Relaxed point defects in Ba2SnO4 (I4/mmm)

Each is one defect in a periodic cell, named by the atoms that it adds and removes. Nearby atoms may have rearranged, and its site needn't be the most stable one. Unless it was free, the lattice is the bulk crystal's, which may come from another functional.

Sn in place of one O atom (Ba18O35Sn10, charge +5, atomic moments summing to 0.7 μB), loosely relaxed in r2SCAN:
63
Lattice="-6.2381 -6.2381 -6.6569 -6.2381 6.2381 -6.6569 6.2381 -6.2381 -6.6569" pbc="T T T"
Ba -2.089 -10.327 -15.382
O -4.148 -4.141 -15.416
Ba -2.089 -2.156 -15.382
Ba -2.089 -6.241 -15.334
Ba -6.159 -2.031 -15.3
Ba -5.822 -6.24 -15.172
O -8.326 -2.144 -13.547
O -2.089 -8.236 -13.406
Sn -4.173 -4.158 -13.362
O -2.089 -4.246 -13.404
O -6.26 -4.15 -13.446
O -0.106 -10.426 -13.292
O -4.124 -6.24 -13.312
O -0.053 -6.24 -13.313
O -4.069 -2.054 -13.291
O -0.106 -2.055 -13.291
O -6.152 -0.003 -13.251
O -10.499 -0.002 -13.25
Ba -2.087 -9.889 -11.477
Ba -2.087 -2.59 -11.476
Ba -2.089 -6.242 -11.408
Ba -6.299 -2.148 -11.436
O -8.327 -0.001 -11.37
O 0.037 -8.292 -11.31
O -4.215 -4.185 -11.31
O 0.038 -4.188 -11.311
O -8.326 -4.097 -11.325
O -3.702 -0.002 -11.174
O -0.474 -0.002 -11.172
Sn -2.089 -0.002 -10.006
O -2.09 -1.692 -8.941
O -2.089 1.689 -8.942
O -2.089 -6.241 -8.751
O -6.266 -2.102 -8.76
O 2.088 -2.102 -8.759
O -6.268 2.097 -8.759
O 2.214 -6.241 -8.736
Ba -4.256 -4.21 -8.642
Ba 0.079 -4.212 -8.644
Ba -4.256 4.206 -8.642
Ba -4.597 -0.002 -8.518
O -2.088 -4.099 -6.891
O -4.154 -2.09 -6.789
O -0.022 -2.093 -6.789
O -4.154 2.085 -6.79
Sn -2.088 -6.24 -6.732
Sn 2.124 -6.24 -6.705
Sn 6.176 -6.24 -6.703
Sn -6.242 -2.083 -6.706
Sn 2.065 -2.085 -6.706
Sn -2.088 -2.034 -6.709
O -2.084 -0.002 -6.675
Sn -2.088 2.03 -6.709
Sn -6.242 2.079 -6.706
O 2.17 -4.188 -6.636
Ba -4.116 -4.095 -4.78
Ba -0.061 -4.096 -4.779
Ba -4.116 4.091 -4.779
O -2.088 -2.145 -4.668
O 2.023 -2.057 -4.654
Ba -4.148 -0.002 -4.741
Ba -0.027 -0.002 -4.739
O -0.152 -0.004 -2.078

Sn in place of one O atom (Ba18O35Sn10, charge -1, atomic moments summing to 0.6 μB), loosely relaxed in r2SCAN:
63
Lattice="-6.2381 -6.2381 -6.6569 -6.2381 6.2381 -6.6569 6.2381 -6.2381 -6.6569" pbc="T T T"
O -4.1 -8.354 -15.326
Ba -2.114 -6.241 -15.292
O -4.102 -4.128 -15.327
Ba -10.364 -2.108 -15.262
Ba -6.236 -2.141 -15.301
Ba -2.11 -2.107 -15.262
Ba -6.236 -6.239 -14.756
Sn -4.142 -8.332 -13.285
O -2.078 -8.295 -13.303
O -2.079 -4.185 -13.304
Sn -4.142 -4.148 -13.284
O -8.289 -2.084 -13.317
O -4.183 -2.084 -13.316
O -4.115 -6.24 -13.222
O -6.236 -4.112 -13.221
Ba -2.193 -10.268 -11.364
Ba -2.029 -6.24 -11.371
Ba -2.193 -2.213 -11.363
Ba -6.236 -2.036 -11.373
O 0.003 -8.294 -11.286
O 0.002 -4.186 -11.287
O -8.301 -0.002 -11.28
O -4.173 -0.003 -11.278
O -4.16 -8.308 -11.226
O -4.16 -4.171 -11.226
Sn 0.003 -0.003 -10.928
O -1.983 -6.24 -8.766
O 1.989 -6.241 -8.765
O -6.235 -1.957 -8.776
O -6.236 1.952 -8.776
O -2.134 -2.115 -8.67
O -2.132 2.109 -8.669
Ba -4.125 -4.133 -8.606
Ba 0.002 -4.102 -8.644
Ba 4.13 -4.135 -8.605
Ba -4.119 -0.002 -8.635
O -6.235 -4.077 -6.895
O -6.236 4.073 -6.895
O -4.084 -6.24 -6.818
O 4.088 -6.24 -6.814
Sn -2.057 -6.24 -6.696
O 0.002 -6.24 -6.664
Sn 2.06 -6.24 -6.695
O -2.051 -4.158 -6.66
O 2.055 -4.158 -6.659
Sn -6.235 -2.06 -6.704
O -6.236 -0.002 -6.662
Sn -6.236 2.056 -6.704
O -4.155 -2.056 -6.646
Sn -2.091 -2.094 -6.627
O 0.002 -2.13 -6.565
O -2.119 -0.002 -6.564
O -4.155 2.053 -6.647
Sn -2.091 2.09 -6.627
Ba 0.002 -4.206 -4.716
Ba -4.042 -4.03 -4.707
Ba -4.204 -0.002 -4.714
Ba 0.002 -0.002 -4.657
Ba -4.04 4.025 -4.707
O -2.075 -2.072 -4.569
O -2.075 2.067 -4.569
O 0.001 -0.002 -2.177
Sn 0.002 -0.002 -0.183

Sn in place of one Ba atom (Ba17O36Sn10, charge +1, atomic moments summing to 0.8 μB), loosely relaxed in r2SCAN:
63
Lattice="-6.2381 -6.2381 -6.6569 -6.2381 6.2381 -6.6569 6.2381 -6.2381 -6.6569" pbc="T T T"
O -3.974 -3.976 -15.382
Ba -2.068 -6.238 -15.255
Ba -6.237 -2.069 -15.254
Ba -2.078 -2.078 -15.268
O -4.314 -6.237 -13.623
O -6.238 -4.317 -13.623
Sn -4.136 -4.136 -13.358
Sn 0 -8.313 -13.264
Sn 0 -4.162 -13.265
Sn -8.313 0.001 -13.265
Sn -4.162 0.001 -13.265
O 0 -10.446 -13.189
O -2.073 -8.289 -13.228
O -2.073 -4.186 -13.228
O -8.288 -2.073 -13.229
O -4.187 -2.073 -13.228
O 0 -2.03 -13.191
O -10.446 0.001 -13.189
O -2.03 0 -13.189
Ba -6.238 -6.237 -11.39
Ba -2.088 -6.237 -11.334
O -4.262 -4.261 -11.314
Ba -6.238 -2.087 -11.334
Ba -2.053 -2.053 -11.281
O 0 -8.287 -11.209
O 0 -4.187 -11.21
O -8.288 0 -11.21
O -4.189 0.001 -11.21
O 0.001 -0.002 -10.491
O -2.151 -6.239 -8.668
O 2.151 -6.238 -8.668
O -2.263 -2.263 -8.725
O 2.263 -2.262 -8.726
O -6.238 -2.15 -8.668
O -6.238 2.15 -8.668
O -2.263 2.263 -8.725
Ba -4.16 -4.161 -8.611
Ba 0 -4.169 -8.599
Ba 4.161 -4.16 -8.611
Ba -4.17 0 -8.598
Ba -4.161 4.161 -8.611
Sn 0 0 -8.301
O 0 -1.92 -6.968
O -1.924 0 -6.966
O 0 -6.237 -6.663
Sn -2.102 -2.101 -6.702
Sn 2.102 -2.101 -6.702
O -6.238 0 -6.66
Sn -2.102 2.102 -6.702
O -2.05 -4.164 -6.571
O 2.05 -4.164 -6.572
O -4.165 -2.051 -6.571
O -4.165 2.052 -6.571
Ba 0 -4.15 -4.677
O -1.975 -1.975 -4.657
O 1.976 -1.976 -4.658
Ba -4.149 0 -4.677
O -1.976 1.977 -4.658
Ba -4.185 -4.185 -4.624
Ba 4.185 -4.185 -4.624
Ba -4.185 4.185 -4.624
O 0 0 -2.106
Sn 0 0 -0.099
